Relaxed point defects in CHNS (P-1)

Each is one defect in a periodic cell, named by the atoms that it adds and removes. Nearby atoms may have rearranged, and its site needn't be the most stable one. Unless it was free, the lattice is the bulk crystal's, which may come from another functional.

N in place of one H atom (C24H23N25S24, charge -1, atomic moments summing to 0.7 μB), loosely relaxed in r2SCAN+rVV10:
96
Lattice="-4.8544 8.4145 -0.1324 -3.1176 -1.5448 -10.7536 -9.0882 -8.6993 -0.0824" pbc="T T T"
C -12.211 -3.243 -10.659
C -10.601 2.945 -10.666
C -12.729 -5.618 -10.643
C -5.163 -3.117 -10.439
N -12.355 -4.462 -10.04
N -10.181 4.059 -10.01
N -14.681 -0.125 -9.942
S -10.86 1.507 -9.893
S -12.963 -7.031 -9.815
S -11.781 -1.912 -9.821
N -9.386 -6.312 -9.687
N -7.758 -0.119 -9.71
N -7.227 2.122 -9.702
S -4.736 -1.805 -9.562
H -14.757 -1.05 -9.513
H -9.07 -5.48 -9.173
H -7.852 -1.024 -9.228
H -6.891 2.965 -9.216
C -9.436 -7.507 -9.033
H -12.186 -4.485 -9.022
C -7.297 0.947 -8.998
H -9.987 3.979 -8.984
S -8.356 -3.283 -8.605
S -6.171 5.199 -8.524
S -13.868 0.751 -7.563
H -10.226 1.702 -7.631
H -12.43 -6.807 -7.546
S -6.81 0.828 -7.424
C -7.892 -3.472 -7.023
S -9.272 4.182 -6.953
S -11.457 -4.287 -6.866
S -10.468 -0.926 -6.882
C -5.757 5.104 -6.928
H -8.491 -5.443 -6.831
H -14.283 -1.626 -6.808
H -7.301 -1.528 -6.708
S -3.538 -0.716 -6.632
N -9.961 1.654 -6.639
H -6.284 3.13 -6.646
N -12.175 -6.822 -6.546
N -8.058 -4.641 -6.345
N -14.365 -2.522 -6.317
N -7.357 -2.463 -6.288
N -5.881 3.956 -6.191
C -10.003 0.423 -6.057
C -11.651 -5.688 -6.013
C -9.441 2.778 -6.034
C -3.109 0.648 -5.847
C -7.616 -4.906 -5.074
C -6.882 -2.562 -5
C -13.989 -2.528 -4.995
C -5.507 3.815 -4.879
N -9.599 0.431 -4.756
N -11.277 -5.785 -4.698
N -9.081 2.721 -4.746
N -6.892 -3.864 -4.497
N -2.72 0.677 -4.529
S -7.9 -6.321 -4.312
H -10.881 -4.94 -4.265
H -9.65 -0.466 -4.265
N -4.968 4.934 -4.319
S -6.383 -1.263 -4.151
S -13.51 -1.204 -4.167
C -9.165 1.556 -4.079
H -2.773 -0.223 -4.02
S -5.699 2.404 -4.048
C -11.346 -6.93 -3.949
S -10.077 -2.765 -3.581
H -5.24 -4.104 -3.458
S -3.157 -2.409 -3.378
N -6.257 -4.105 -3.29
H -4.71 4.898 -3.32
H -6.609 -4.998 -2.892
S -8.739 1.416 -2.462
S -10.863 -6.99 -2.368
C -9.708 -2.823 -1.966
H -4.939 2.678 -1.924
C -7.585 5.841 -1.929
H -8.019 3.823 -1.782
H -10.087 -4.84 -1.731
H -9.262 -0.811 -1.745
H -2.192 -0.613 -1.483
S -12.271 0.126 -1.364
N -9.345 -1.722 -1.256
N -7.684 4.644 -1.261
N -9.784 -3.983 -1.244
S -5.335 0.095 -1.155
S -4.076 5.202 -1.111
N -6.811 -5.713 -1.022
S -6.24 -3.114 -0.975
N -2.286 -1.532 -1.036
N -4.742 2.645 -0.908
C -11.82 1.489 -0.559
C -6.47 -4.672 -0.293
C -4.902 1.423 -0.304
C -4.324 3.783 -0.297

S in place of one N atom (C24H24N23S25, charge +1), loosely relaxed in r2SCAN+rVV10:
96
Lattice="-4.8544 8.4145 -0.1324 -3.1176 -1.5448 -10.7536 -9.0882 -8.6993 -0.0824" pbc="T T T"
C -10.56 3.01 -10.65
C -12.743 -5.516 -10.633
C -12.297 -3.129 -10.617
C -5.069 -3.06 -10.545
N -10.093 4.141 -10.062
N -12.351 -4.364 -10.025
S -13.038 -6.909 -9.8
S -10.818 1.599 -9.826
N -7.161 1.996 -9.793
N -9.343 -6.365 -9.732
S -12.096 -1.764 -9.736
S -4.571 -1.73 -9.728
N -7.804 -0.205 -9.715
S -15.244 -0.382 -9.589
H -6.681 2.778 -9.36
H -8.906 -5.514 -9.338
H -7.926 -1.103 -9.221
H -12.166 -4.401 -9.009
H -14.559 -2.664 -9.037
C -7.287 0.856 -9.048
H -9.898 4.109 -9.047
C -9.497 -7.429 -8.897
S -8.243 -3.323 -8.576
S -6.287 5.027 -8.552
H -12.374 -6.728 -7.579
H -10.216 1.84 -7.643
S -6.8 0.8 -7.463
S -8.9 -7.518 -7.361
C -7.807 -3.399 -6.978
S -11.389 -4.226 -6.864
H -14.254 -1.696 -6.902
S -10.501 -0.773 -6.851
S -9.241 4.342 -6.898
C -5.729 5.025 -6.932
H -7.266 -1.419 -6.773
H -8.269 -5.395 -6.719
S -3.494 -0.656 -6.701
H -6.227 3.038 -6.671
N -12.111 -6.765 -6.581
N -9.969 1.802 -6.638
N -14.314 -2.595 -6.411
N -7.345 -2.323 -6.288
N -7.91 -4.551 -6.249
N -5.867 3.897 -6.221
C -9.456 2.921 -6.071
C -11.588 -5.637 -6.027
C -10.045 0.567 -6.035
C -3.05 0.697 -5.899
C -13.927 -2.566 -5.066
C -6.979 -2.323 -4.963
C -7.562 -4.679 -4.932
C -5.489 3.783 -4.888
N -11.224 -5.756 -4.71
N -9.682 0.57 -4.709
N -9.122 2.802 -4.749
N -2.679 0.706 -4.578
N -7.039 -3.561 -4.368
N -4.93 4.907 -4.369
H -10.844 -4.917 -4.257
S -13.458 -1.205 -4.324
H -8.771 3.645 -4.281
H -9.753 -0.333 -4.223
S -7.78 -6.091 -4.098
S -6.535 -0.988 -4.137
H -2.746 -0.197 -4.09
S -5.725 2.378 -4.079
C -11.308 -6.91 -3.972
C -9.231 1.649 -4.012
S -10.163 -2.623 -3.544
H -6.793 -3.597 -3.365
S -3.217 -2.484 -3.412
H -4.662 4.883 -3.367
S -10.864 -6.988 -2.382
S -8.81 1.581 -2.416
H -7.046 -5.811 -1.988
C -7.599 5.828 -1.96
C -9.728 -2.704 -1.949
H -5.047 2.562 -1.944
H -10.121 -4.716 -1.719
H -9.306 -0.699 -1.703
H -8.084 3.839 -1.707
H -2.157 -0.619 -1.617
S -12.379 -0.026 -1.449
N -9.787 -3.873 -1.236
S -6.202 -3.361 -1.165
N -9.346 -1.61 -1.225
N -7.698 4.668 -1.239
S -4.047 5.077 -1.189
N -2.259 -1.519 -1.132
S -5.539 0.014 -1.104
N -6.935 -5.883 -0.956
N -4.82 2.538 -0.939
C -12.061 1.303 -0.561
C -4.322 3.658 -0.373
C -6.488 -4.759 -0.329
C -5.005 1.33 -0.303

S in place of one C atom (C23H24N24S25, charge +2), loosely relaxed in r2SCAN+rVV10:
96
Lattice="-4.8544 8.4145 -0.1324 -3.1176 -1.5448 -10.7536 -9.0882 -8.6993 -0.0824" pbc="T T T"
C -12.761 -5.59 -10.802
C -12.353 -3.2 -10.84
C -5.033 -3.12 -10.753
C -10.664 3.028 -10.778
N -12.428 -4.413 -10.204
N -10.178 4.188 -10.19
S -12.03 -1.804 -10.036
S -12.938 -7 -9.949
S -4.309 -1.794 -9.872
S -10.909 1.637 -9.949
N -9.392 -6.456 -9.578
N -7.705 -0.133 -9.565
N -7.195 2.116 -9.598
N -14.843 -0.299 -9.548
H -12.247 -4.424 -9.187
H -9.928 4.136 -9.173
H -9.038 -5.606 -9.118
H -7.821 -1.027 -9.068
H -6.838 2.957 -9.131
H -14.846 -1.182 -8.996
C -7.259 0.953 -8.869
C -9.446 -7.596 -8.823
S -15.137 -3.476 -8.508
S -8.139 -3.325 -8.45
H -10.318 1.815 -7.793
H -12.412 -6.774 -7.721
S -13.767 0.752 -7.4
S -6.791 0.872 -7.284
S -10.565 -0.821 -7.064
S -11.37 -4.294 -7.007
S -9.219 4.267 -7.042
C -7.746 -3.393 -6.841
S -3.485 -0.723 -6.848
N -10.053 1.752 -6.8
C -5.638 5.154 -6.82
N -12.16 -6.814 -6.722
H -14.156 -1.576 -6.7
H -8.285 -5.363 -6.562
H -7.191 -1.417 -6.63
H -6.166 3.18 -6.546
C -11.615 -5.693 -6.168
N -14.251 -2.473 -6.214
C -10.107 0.501 -6.226
C -9.486 2.846 -6.234
N -7.884 -4.54 -6.103
N -7.277 -2.321 -6.147
N -5.778 4.012 -6.085
C -3.101 0.651 -6.043
C -13.884 -2.473 -4.889
N -9.73 0.476 -4.903
N -9.13 2.696 -4.918
N -11.264 -5.816 -4.846
C -7.515 -4.679 -4.791
C -6.886 -2.331 -4.828
C -5.431 3.879 -4.764
N -2.753 0.659 -4.713
H -10.877 -4.977 -4.391
H -9.818 -0.431 -4.43
H -8.739 3.513 -4.445
N -6.943 -3.577 -4.242
H -2.83 -0.239 -4.222
C -9.278 1.544 -4.19
N -4.868 4.991 -4.212
C -11.385 -6.96 -4.108
S -13.438 -1.117 -4.085
S -7.773 -6.095 -3.973
S -6.414 -1 -4.009
S -5.701 2.48 -3.932
S -10.206 -2.773 -3.742
S -3.291 -2.468 -3.543
H -6.695 -3.617 -3.244
H -4.61 4.942 -3.213
S -8.908 1.468 -2.575
S -1.888 1.673 -2.417
C -9.812 -2.824 -2.138
C -7.637 5.829 -2.124
H -6.992 -5.872 -1.876
H -10.14 -4.847 -1.866
H -9.361 -0.813 -1.943
H -2.088 -0.62 -1.799
H -4.901 2.624 -1.805
H -8.14 3.853 -1.835
N -9.838 -3.98 -1.401
N -9.467 -1.703 -1.435
N -7.768 4.691 -1.369
N -2.202 -1.526 -1.303
S -6.302 -3.378 -0.971
S -5.291 0.04 -0.982
S -4.052 5.147 -1.044
N -6.855 -5.946 -0.838
N -4.706 2.599 -0.789
S -13.387 -0.412 -0.584
S -11.757 0.914 -0.415
C -6.508 -4.795 -0.166
C -4.855 1.382 -0.162
C -4.297 3.74 -0.19

S in place of one C atom (C23H24N24S25, charge +1, atomic moments summing to 0.7 μB), loosely relaxed in r2SCAN+rVV10:
96
Lattice="-4.8544 8.4145 -0.1324 -3.1176 -1.5448 -10.7536 -9.0882 -8.6993 -0.0824" pbc="T T T"
C -12.754 -5.622 -10.763
C -12.269 -3.248 -10.792
C -10.648 2.931 -10.778
C -5.232 -3.131 -10.668
N -12.392 -4.455 -10.162
N -10.263 4.088 -10.169
S -11.877 -1.873 -9.982
S -10.838 1.509 -9.966
S -12.944 -7.039 -9.939
S -4.738 -1.786 -9.85
N -9.259 -6.434 -9.621
N -14.803 -0.232 -9.559
N -7.716 -0.085 -9.583
N -7.191 2.156 -9.601
H -8.901 -5.588 -9.168
H -10.053 4.052 -9.156
H -12.199 -4.478 -9.147
H -7.808 -0.988 -9.096
H -6.844 2.996 -9.125
H -14.842 -1.099 -9.003
C -7.26 0.99 -8.882
C -9.384 -7.556 -8.845
S -15.173 -3.469 -8.516
S -8.171 -3.288 -8.455
H -10.308 1.761 -7.777
H -12.422 -6.797 -7.724
S -13.779 0.83 -7.384
S -6.794 0.9 -7.295
S -11.389 -4.308 -6.999
S -10.542 -0.875 -7.01
S -9.249 4.233 -7.027
C -7.754 -3.368 -6.856
S -3.536 -0.732 -6.836
N -10.053 1.711 -6.777
C -5.655 5.164 -6.838
N -12.177 -6.832 -6.721
H -14.173 -1.561 -6.717
H -8.288 -5.345 -6.585
H -7.186 -1.395 -6.644
H -6.169 3.189 -6.548
C -11.63 -5.714 -6.168
N -14.26 -2.461 -6.233
N -7.275 -2.299 -6.162
C -10.1 0.468 -6.191
C -9.496 2.817 -6.214
N -7.889 -4.518 -6.123
N -5.781 4.023 -6.092
C -3.124 0.633 -6.036
C -13.883 -2.467 -4.912
N -9.732 0.454 -4.866
N -9.137 2.676 -4.897
N -11.274 -5.835 -4.848
C -7.526 -4.654 -4.809
C -6.917 -2.312 -4.834
C -5.424 3.895 -4.774
N -2.77 0.64 -4.707
H -10.887 -4.997 -4.394
H -9.808 -0.451 -4.387
H -8.753 3.503 -4.431
N -6.965 -3.555 -4.242
H -2.853 -0.257 -4.214
C -9.266 1.525 -4.166
N -4.855 5.005 -4.222
C -11.398 -6.977 -4.103
S -13.42 -1.107 -4.126
S -7.779 -6.071 -3.995
S -6.481 -0.977 -4.006
S -5.682 2.494 -3.942
S -10.209 -2.762 -3.691
S -3.266 -2.575 -3.551
H -6.723 -3.593 -3.239
H -4.6 4.967 -3.22
S -8.859 1.443 -2.562
S -1.907 1.658 -2.416
C -9.792 -2.836 -2.091
C -7.671 5.741 -2.098
H -7.011 -5.807 -1.882
H -9.28 -0.843 -1.892
H -8.078 3.735 -1.852
H -10.166 -4.849 -1.834
H -4.893 2.683 -1.811
H -2.311 -0.683 -1.739
N -9.842 -3.993 -1.364
N -9.398 -1.732 -1.387
N -7.742 4.579 -1.375
N -2.37 -1.59 -1.257
S -6.26 -3.316 -0.983
S -13.081 -0.065 -1.003
S -5.34 0.106 -0.994
S -4.06 5.223 -1.013
N -6.818 -5.882 -0.863
N -4.696 2.655 -0.797
S -11.534 0.906 -0.484
C -6.411 -4.774 -0.208
C -4.869 1.44 -0.178
C -4.29 3.799 -0.196

S in place of one H atom (C24H23N24S25, charge +1), loosely relaxed in r2SCAN+rVV10:
96
Lattice="-4.8544 8.4145 -0.1324 -3.1176 -1.5448 -10.7536 -9.0882 -8.6993 -0.0824" pbc="T T T"
C -12.14 -3.292 -10.668
C -10.599 2.891 -10.682
C -12.706 -5.658 -10.647
C -5.255 -3.145 -10.541
N -12.273 -4.517 -10.052
N -10.214 4.041 -10.073
S -10.802 1.466 -9.869
S -12.993 -7.061 -9.811
S -11.742 -1.943 -9.84
N -7.8 -0.114 -9.766
N -7.284 2.122 -9.838
N -9.212 -6.433 -9.675
S -4.889 -1.793 -9.704
N -14.82 -0.209 -9.681
H -6.97 2.965 -9.375
H -7.879 -1.008 -9.265
H -8.829 -5.584 -9.234
C -7.365 0.978 -9.083
H -10.025 4.01 -9.058
H -12.049 -4.556 -9.044
C -9.344 -7.547 -8.901
S -15.826 -1.218 -8.76
S -15.063 -3.164 -8.73
S -8.25 -3.323 -8.503
H -10.272 1.759 -7.657
H -12.472 -6.864 -7.549
S -13.68 0.821 -7.47
S -6.917 0.96 -7.494
C -14.633 -3.305 -7.053
S -9.189 4.233 -6.96
S -11.309 -4.409 -6.896
C -7.797 -3.392 -6.914
H -6.14 3.411 -6.864
H -14.064 -1.347 -6.779
S -10.582 -0.845 -6.845
H -7.308 -1.404 -6.699
N -10.029 1.731 -6.651
N -12.179 -6.905 -6.56
H -8.244 -5.385 -6.647
S -4.093 -0.663 -6.462
N -5.703 4.199 -6.37
N -14.178 -2.281 -6.335
N -7.879 -4.547 -6.181
N -7.351 -2.308 -6.217
C -9.456 2.835 -6.108
C -11.579 -5.796 -6.036
C -10.107 0.499 -6.043
C -3.325 0.624 -5.798
C -13.874 -2.364 -4.976
C -5.397 3.979 -5.026
C -7.523 -4.675 -4.864
C -7.01 -2.304 -4.884
N -9.105 2.718 -4.791
N -11.209 -5.907 -4.722
N -9.721 0.501 -4.724
N -2.868 0.619 -4.504
N -4.868 5.057 -4.396
H -10.783 -5.078 -4.289
N -7.005 -3.553 -4.304
S -5.707 2.539 -4.303
H -8.715 3.552 -4.337
H -9.788 -0.4 -4.237
S -13.481 -1.068 -4.087
S -7.741 -6.093 -4.038
S -6.663 -0.959 -4.03
H -3.006 -0.261 -3.989
C -9.221 1.571 -4.046
C -11.367 -7.029 -3.948
S -10.204 -2.763 -3.549
S -3.246 -2.599 -3.446
H -4.65 4.955 -3.383
H -6.753 -3.594 -3.305
S -8.752 1.489 -2.463
S -1.792 1.595 -2.289
C -9.736 -2.853 -1.965
H -4.97 2.598 -2.018
C -7.649 5.715 -1.986
H -6.909 -5.961 -1.868
H -9.204 -0.872 -1.753
H -8.032 3.698 -1.762
H -10.159 -4.86 -1.713
H -2.324 -0.707 -1.614
N -9.289 -1.771 -1.264
N -7.699 4.543 -1.279
S -4.117 5.163 -1.256
N -9.808 -4.017 -1.24
S -5.374 0.037 -1.168
S -6.151 -3.397 -1.102
N -2.387 -1.616 -1.14
S -12.286 -0.094 -1.108
N -4.784 2.595 -1.009
N -6.745 -5.971 -0.847
C -4.94 1.386 -0.364
C -4.371 3.749 -0.435
C -6.348 -4.805 -0.268
C -11.844 1.266 -0.334

S in place of one H atom (C24H23N24S25, charge -1), loosely relaxed in r2SCAN+rVV10:
96
Lattice="-4.8544 8.4145 -0.1324 -3.1176 -1.5448 -10.7536 -9.0882 -8.6993 -0.0824" pbc="T T T"
C -10.454 -8.508 -10.789
C -10.697 2.91 -10.768
C -12.23 -3.257 -10.706
C -12.846 -5.606 -10.612
C -5.33 -3.13 -10.605
N -12.412 -4.45 -10.051
N -10.313 4.052 -10.147
S -10.928 1.483 -9.97
S -11.767 -1.902 -9.929
S -4.943 -1.788 -9.765
S -13.167 -6.966 -9.733
N -7.797 -0.053 -9.652
N -7.303 2.195 -9.679
N -9.44 -6.325 -9.564
N -14.86 -0.117 -9.599
H -9.018 -5.488 -9.151
H -7.879 -0.951 -9.159
H -6.959 3.039 -9.209
H -14.907 -1.017 -9.112
H -10.101 4.005 -9.13
H -12.219 -4.45 -9.039
C -7.336 1.026 -8.96
C -9.482 -7.465 -8.828
S -15.182 -3.351 -8.562
S -8.225 -3.293 -8.489
H -10.299 1.734 -7.766
H -12.427 -6.757 -7.614
S -13.752 0.852 -7.393
S -6.811 0.928 -7.396
S -10.387 -0.898 -7.091
S -9.226 4.216 -7.112
S -11.372 -4.285 -6.865
C -7.755 -3.408 -6.913
C -5.652 5.23 -6.896
S -3.559 -0.697 -6.784
N -10.005 1.692 -6.781
H -8.225 -5.42 -6.686
H -14.165 -1.501 -6.73
H -6.171 3.246 -6.663
N -12.14 -6.816 -6.621
H -7.207 -1.445 -6.649
N -14.255 -2.413 -6.261
N -7.855 -4.58 -6.206
N -7.267 -2.361 -6.192
C -9.965 0.433 -6.215
C -9.41 2.797 -6.249
N -5.772 4.061 -6.185
C -11.586 -5.71 -6.058
C -3.096 0.637 -5.961
N -8.958 2.666 -4.99
C -7.493 -4.738 -4.902
C -13.883 -2.45 -4.938
C -6.869 -2.407 -4.874
N -9.527 0.397 -4.942
C -5.383 3.891 -4.882
N -11.208 -5.858 -4.749
N -2.711 0.617 -4.642
H -9.589 -0.5 -4.462
H -8.608 3.508 -4.53
H -10.828 -5.024 -4.28
N -6.939 -3.66 -4.298
N -4.841 4.992 -4.3
H -2.788 -0.292 -4.166
S -7.758 -6.191 -4.132
S -13.436 -1.144 -4.065
C -9.329 1.565 -4.146
S -5.577 2.455 -4.092
C -11.335 -7.011 -4.019
S -6.392 -1.084 -4.046
S -10.142 -2.85 -3.597
S -3.203 -2.58 -3.551
H -6.714 -3.72 -3.279
H -4.6 4.935 -3.295
S -10.556 1.93 -2.885
S -8.396 1.36 -2.617
S -1.83 1.596 -2.342
C -7.681 5.739 -2.073
C -9.778 -2.883 -1.979
H -4.934 2.686 -1.896
H -8.082 3.725 -1.86
H -9.24 -0.902 -1.822
H -10.187 -4.882 -1.68
H -2.342 -0.689 -1.685
N -7.77 4.569 -1.369
N -9.385 -1.771 -1.301
N -9.899 -4.012 -1.218
N -2.439 -1.595 -1.211
S -5.381 0.112 -1.052
S -4.144 5.239 -1.107
S -6.318 -3.335 -1.019
N -4.765 2.671 -0.877
S -12.765 0.047 -0.835
N -7.233 -5.806 -0.72
C -4.379 3.827 -0.279
C -6.664 -4.741 -0.164
C -4.937 1.461 -0.248

S in place of one H atom (C24H23N24S25, charge -3), loosely relaxed in r2SCAN+rVV10:
96
Lattice="-4.8544 8.4145 -0.1324 -3.1176 -1.5448 -10.7536 -9.0882 -8.6993 -0.0824" pbc="T T T"
C -12.931 -5.505 -10.682
C -12.379 -3.139 -10.733
C -10.669 2.877 -10.675
C -5.34 -3.154 -10.542
N -12.501 -4.359 -10.106
N -10.321 4.042 -10.063
S -11.923 -1.812 -9.901
S -13.255 -6.882 -9.818
S -10.878 1.476 -9.829
S -4.99 -1.788 -9.718
N -14.906 -0.101 -9.674
N -7.385 2.189 -9.672
N -9.408 -6.338 -9.628
N -7.811 -0.069 -9.633
H -8.956 -5.513 -9.22
H -14.957 -1.011 -9.204
H -7.06 3.045 -9.205
H -12.302 -4.377 -9.094
H -7.876 -0.97 -9.135
H -10.167 4.012 -9.038
C -9.475 -7.479 -8.899
C -7.375 1.022 -8.947
S -15.284 -3.357 -8.608
S -8.228 -3.293 -8.518
H -12.434 -6.772 -7.71
S -13.729 0.808 -7.477
H -10.39 1.706 -7.45
S -6.829 0.938 -7.393
S -11.417 -4.286 -6.96
C -7.76 -3.425 -6.927
S -10.248 -0.914 -6.854
S -3.514 -0.721 -6.891
S -9.33 4.21 -6.914
C -5.692 5.198 -6.944
H -14.254 -1.515 -6.768
H -6.117 3.21 -6.751
N -12.132 -6.838 -6.726
H -8.341 -5.379 -6.688
H -7.106 -1.484 -6.697
N -10.016 1.67 -6.501
N -14.32 -2.427 -6.307
N -5.733 4.028 -6.271
N -7.925 -4.564 -6.221
N -7.222 -2.383 -6.227
C -11.622 -5.714 -6.147
C -3.062 0.617 -6.071
C -9.758 0.417 -5.992
C -9.474 2.813 -5.986
C -13.892 -2.483 -4.993
C -5.246 3.814 -4.985
C -7.698 -4.703 -4.86
C -6.803 -2.441 -4.912
N -9.038 0.394 -4.858
N -11.245 -5.861 -4.839
N -2.662 0.594 -4.756
N -9.046 2.726 -4.729
H -10.866 -5.032 -4.37
H -8.997 -0.518 -4.404
N -4.765 4.967 -4.383
N -7.035 -3.633 -4.294
H -2.715 -0.312 -4.279
H -8.634 3.565 -4.314
S -5.429 2.374 -4.214
C -11.355 -7.016 -4.113
S -6.142 -1.151 -4.145
S -13.461 -1.141 -4.147
S -8.135 -6.023 -4.025
C -9.069 1.514 -3.895
S -10.245 -2.713 -3.639
S -7.945 5.75 -3.622
H -4.507 4.904 -3.393
H -6.819 -3.691 -3.282
S -10.461 1.312 -2.786
S -7.66 1.553 -2.767
S -1.899 1.601 -2.423
C -9.907 -2.733 -2.021
C -7.616 5.655 -2.002
H -4.857 2.621 -1.906
H -10.189 -4.758 -1.772
H -9.662 -0.687 -1.799
H -7.9 3.596 -1.79
H -2.316 -0.762 -1.649
N -9.97 -3.889 -1.28
N -9.588 -1.611 -1.314
N -7.714 4.496 -1.282
N -2.406 -1.654 -1.15
S -4.188 5.208 -1.114
S -6.395 -3.289 -1.037
S -5.234 0.042 -1.038
S -12.944 0.145 -0.884
N -4.741 2.626 -0.881
N -7.4 -5.722 -0.726
C -4.413 3.799 -0.28
C -6.741 -4.704 -0.199
C -4.892 1.415 -0.239
C -7.459 -6.898 -0.083

S in place of one H atom (C24H23N24S25, charge -2, atomic moments summing to 0.6 μB), loosely relaxed in r2SCAN+rVV10:
96
Lattice="-4.8544 8.4145 -0.1324 -3.1176 -1.5448 -10.7536 -9.0882 -8.6993 -0.0824" pbc="T T T"
C -10.699 2.89 -10.79
C -10.452 -8.498 -10.746
C -12.245 -3.243 -10.714
C -12.864 -5.592 -10.642
C -5.344 -3.148 -10.642
N -10.337 4.042 -10.172
N -12.435 -4.44 -10.069
S -10.915 1.474 -9.97
S -11.786 -1.903 -9.912
S -13.199 -6.957 -9.773
S -4.954 -1.799 -9.813
N -7.803 -0.07 -9.653
N -7.328 2.182 -9.671
N -14.859 -0.124 -9.557
N -9.419 -6.339 -9.502
H -7.885 -0.971 -9.164
H -6.993 3.026 -9.194
H -10.145 4.006 -9.151
H -8.996 -5.5 -9.083
H -12.251 -4.446 -9.053
H -14.915 -1.029 -9.077
C -7.356 1.01 -8.954
C -9.475 -7.481 -8.774
S -15.191 -3.355 -8.553
S -8.223 -3.35 -8.471
H -10.339 1.75 -7.731
H -12.471 -6.752 -7.65
S -6.84 0.916 -7.389
S -13.758 0.816 -7.336
S -10.377 -0.882 -7.057
S -9.238 4.224 -7.132
S -11.398 -4.281 -6.918
C -7.737 -3.461 -6.883
C -5.649 5.211 -6.887
S -3.552 -0.696 -6.834
N -12.175 -6.811 -6.661
H -14.23 -1.5 -6.699
H -7.207 -1.478 -6.656
N -10.044 1.718 -6.748
H -6.112 3.22 -6.673
H -8.192 -5.454 -6.63
N -7.816 -4.61 -6.17
N -14.29 -2.418 -6.241
N -7.266 -2.378 -6.179
C -9.966 0.459 -6.182
C -9.437 2.827 -6.234
N -5.724 4.038 -6.193
C -11.617 -5.7 -6.101
C -3.095 0.639 -6.011
N -8.979 2.708 -4.98
C -13.883 -2.463 -4.927
C -6.859 -2.398 -4.862
N -9.487 0.435 -4.928
C -5.322 3.862 -4.888
N -11.228 -5.849 -4.794
C -7.522 -4.719 -4.834
N -2.682 0.614 -4.701
H -9.493 -0.465 -4.452
H -8.613 3.552 -4.533
H -10.851 -5.015 -4.324
N -6.947 -3.614 -4.25
N -4.789 4.978 -4.304
H -2.738 -0.296 -4.229
C -11.339 -7.003 -4.067
S -13.457 -1.145 -4.056
S -6.355 -1.047 -4.084
C -9.329 1.607 -4.111
S -5.541 2.435 -4.096
S -7.793 -6.136 -3.989
S -8.032 5.797 -3.72
S -10.152 -2.817 -3.616
H -4.546 4.92 -3.303
H -6.723 -3.654 -3.24
S -10.673 1.948 -2.95
S -8.261 1.41 -2.679
S -1.849 1.604 -2.386
C -7.67 5.696 -2.106
C -9.781 -2.853 -2.002
H -4.913 2.674 -1.904
H -8.035 3.664 -1.886
H -9.246 -0.867 -1.823
H -10.18 -4.857 -1.718
H -2.346 -0.727 -1.73
N -7.753 4.53 -1.395
N -9.386 -1.745 -1.313
N -9.899 -3.989 -1.247
N -2.442 -1.627 -1.248
S -5.35 0.105 -1.074
S -4.144 5.232 -1.092
S -6.308 -3.318 -0.936
N -4.753 2.659 -0.88
S -12.764 0.063 -0.806
N -7.241 -5.789 -0.658
C -4.925 1.446 -0.254
C -4.384 3.814 -0.273
C -6.657 -4.734 -0.099

C in place of one N atom (C25H24N23S24, charge -1), relaxed in r2SCAN+rVV10:
96
Lattice="-4.8544 8.4145 -0.1324 -3.1176 -1.5448 -10.7536 -9.0882 -8.6993 -0.0824" pbc="T T T"
C -12.128 -3.301 -10.678
C -10.626 2.913 -10.66
C -12.726 -5.654 -10.649
C -5.212 -3.134 -10.556
N -12.274 -4.519 -10.062
N -10.218 4.066 -10.068
S -11.671 -1.962 -9.866
S -13.002 -7.057 -9.821
S -4.752 -1.792 -9.752
N -14.722 -0.257 -9.849
S -10.825 1.5 -9.834
C -9.336 -6.373 -9.704
N -7.722 -0.049 -9.656
N -7.229 2.198 -9.711
H -14.797 -1.159 -9.374
H -6.882 3.051 -9.252
H -8.994 -5.481 -9.199
H -12.057 -4.551 -9.053
H -7.806 -0.948 -9.149
H -10.018 4.04 -9.056
C -9.435 -7.571 -9
C -7.291 1.044 -8.977
S -15.221 -3.464 -8.649
S -8.233 -3.115 -8.518
H -12.389 -6.803 -7.635
H -10.287 1.758 -7.629
S -13.849 0.657 -7.508
S -6.833 0.979 -7.385
C -5.692 5.171 -6.974
S -11.376 -4.313 -6.891
C -7.797 -3.289 -6.938
H -14.225 -1.533 -6.867
S -10.502 -0.86 -6.859
S -9.266 4.247 -6.901
S -3.607 -0.712 -6.754
H -8.321 -5.289 -6.737
H -7.22 -1.338 -6.652
H -6.194 3.188 -6.695
N -12.153 -6.838 -6.628
N -10.035 1.721 -6.627
N -14.306 -2.45 -6.375
N -7.925 -4.473 -6.253
N -7.303 -2.255 -6.199
N -5.806 4.021 -6.234
C -11.601 -5.729 -6.071
C -9.502 2.837 -6.068
C -10.087 0.481 -6.032
C -3.129 0.626 -5.95
C -13.943 -2.454 -5.049
C -7.576 -4.653 -4.936
C -6.957 -2.314 -4.872
C -5.443 3.89 -4.921
N -11.243 -5.86 -4.754
N -9.147 2.71 -4.752
N -9.738 0.487 -4.701
N -2.753 0.62 -4.627
N -4.9 5.003 -4.37
H -10.847 -5.03 -4.297
N -7.03 -3.568 -4.326
H -8.768 3.546 -4.291
S -7.821 -6.086 -4.154
S -13.51 -1.126 -4.207
H -9.815 -0.413 -4.214
H -2.83 -0.282 -4.142
S -5.674 2.479 -4.088
C -11.355 -7.01 -4.02
S -6.519 -0.993 -4.012
C -9.257 1.56 -4.012
S -10.226 -2.754 -3.552
S -3.23 -2.612 -3.447
H -4.654 4.971 -3.368
H -6.794 -3.649 -3.299
S -8.803 1.478 -2.427
S -1.822 1.601 -2.348
C -9.763 -2.845 -1.961
C -7.66 5.715 -1.981
H -7.074 -5.928 -1.928
H -4.934 2.671 -1.901
H -10.18 -4.851 -1.718
H -9.27 -0.861 -1.741
H -8.118 3.721 -1.721
H -2.267 -0.722 -1.644
S -6.261 -3.385 -1.268
N -9.324 -1.767 -1.264
S -12.299 -0.094 -1.262
N -7.746 4.558 -1.255
N -9.839 -4.008 -1.243
N -2.366 -1.616 -1.151
S -4.116 5.224 -1.148
S -5.339 0.092 -1.03
N -6.887 -5.938 -0.92
N -4.737 2.658 -0.888
C -11.87 1.274 -0.432
C -6.464 -4.773 -0.319
C -4.335 3.817 -0.309
C -4.885 1.45 -0.249
